Relaxed point defects in SrErAuTe3 (Cmcm)

Each is one defect in a periodic cell, named by the atoms that it adds and removes. Nearby atoms may have rearranged, and its site needn't be the most stable one. Unless it was free, the lattice is the bulk crystal's, which may come from another functional.

One interstitial H atom (Au8Er8HSr8Te24, charge +1), loosely relaxed in r2SCAN+rVV10:
49
Lattice="-6.5021 -7.2932 0 4.3347 0 11.275 -10.8369 7.2932 0" pbc="T T T"
Er -13.127 -0.09 0.045
Er -8.567 -0.058 0.042
Te -8.698 -5.229 0.534
Te -15.175 2.053 0.517
Te -6.495 2.08 0.528
Te -10.853 2.029 0.633
Sr -6.507 -3.944 2.661
Sr -4.36 3.444 2.744
Te -8.633 -1.35 2.817
Te -13.053 -1.288 2.813
Te -4.403 -1.305 2.781
Au -10.784 0.404 2.841
Au -15.23 0.526 2.794
Au -6.563 0.523 2.792
Au -2.285 0.492 2.807
Sr -13.04 3.435 2.759
Sr -8.703 3.431 2.784
Te -10.888 6.035 2.781
Te -4.356 -5.176 5.025
Te -10.909 2.118 4.981
Te -6.508 2.095 4.998
Te -2.117 2.148 4.984
H -6.532 -2.954 5.326
Er -8.798 0.076 5.503
Er -4.216 0.076 5.477
Er -13.04 -0.012 5.611
Er 0.013 -0.011 5.587
Te -10.843 -2.087 6.206
Te -2.181 -2.081 6.203
Te -8.689 5.199 6.196
Te -6.502 -1.812 6.565
Te -8.777 1.299 8.288
Te -4.288 1.303 8.271
Sr -0.031 -3.405 8.425
Au 2.116 -0.49 8.441
Te -12.97 1.205 8.412
Te -0.065 1.239 8.397
Sr -6.532 3.842 8.4
Sr -4.298 -3.563 8.501
Sr -8.71 -3.441 8.543
Au -10.74 -0.599 8.529
Au -2.348 -0.578 8.512
Au -6.528 0.374 9.425
Te -6.495 -2.096 10.615
Te 2.152 -2.125 10.65
Te -2.139 -2.157 10.696
Te -4.425 5.111 10.716
Er 0.005 -0.023 11.204
Er -6.542 7.261 11.224

One interstitial H atom (Au8Er8HSr8Te24, charge -1), loosely relaxed in r2SCAN+rVV10:
49
Lattice="-6.5021 -7.2932 0 4.3347 0 11.275 -10.8369 7.2932 0" pbc="T T T"
Te -15.004 2.236 0.291
Er -6.319 -7.245 0.414
Te -10.739 2.093 0.537
Te -8.607 -5.184 0.626
Te -6.432 2.117 0.576
H -6.019 -6.192 2.422
Sr -6.438 -3.868 2.774
Te -8.728 -1.289 2.758
Te -4.389 -1.31 2.805
Te -13.131 -1.064 2.814
Au -6.583 0.464 2.765
Au -2.309 0.457 2.812
Au -10.84 0.554 2.82
Sr -13.102 3.109 2.775
Sr -4.324 3.436 2.809
Sr -8.67 3.487 2.795
Au -15.355 0.479 2.913
Te -11.181 5.625 2.914
Te -6.442 2.08 4.979
Te -2.075 2.079 5.009
Te -10.783 2.084 5.075
Te -4.252 -5.136 5.219
Er 0.115 -0.057 5.492
Er -8.611 -0.013 5.554
Er -4.236 -0.017 5.611
Er -12.948 0.062 5.795
Te -10.781 -2.105 6.197
Te -6.44 -2.074 6.213
Te -8.557 5.172 6.199
Te -2.085 -2.068 6.291
Te -8.664 1.309 8.321
Sr -4.328 -3.542 8.425
Au -10.866 -0.508 8.416
Au 1.97 -0.526 8.389
Te -0.102 1.231 8.41
Te -4.444 1.338 8.39
Sr -8.655 -3.444 8.462
Sr 0.031 -3.424 8.541
Au -6.697 -0.55 8.489
Au -2.536 -0.547 8.497
Sr -6.481 3.983 8.536
Te -2.184 -6.096 8.615
Te -6.427 -2.099 10.689
Te -2.1 -2.065 10.701
Te 2.31 -1.951 10.698
Te -4.243 5.256 10.717
Er -8.598 0.073 11.136
Er -4.264 0.024 11.214
Er 0.091 0.02 11.25
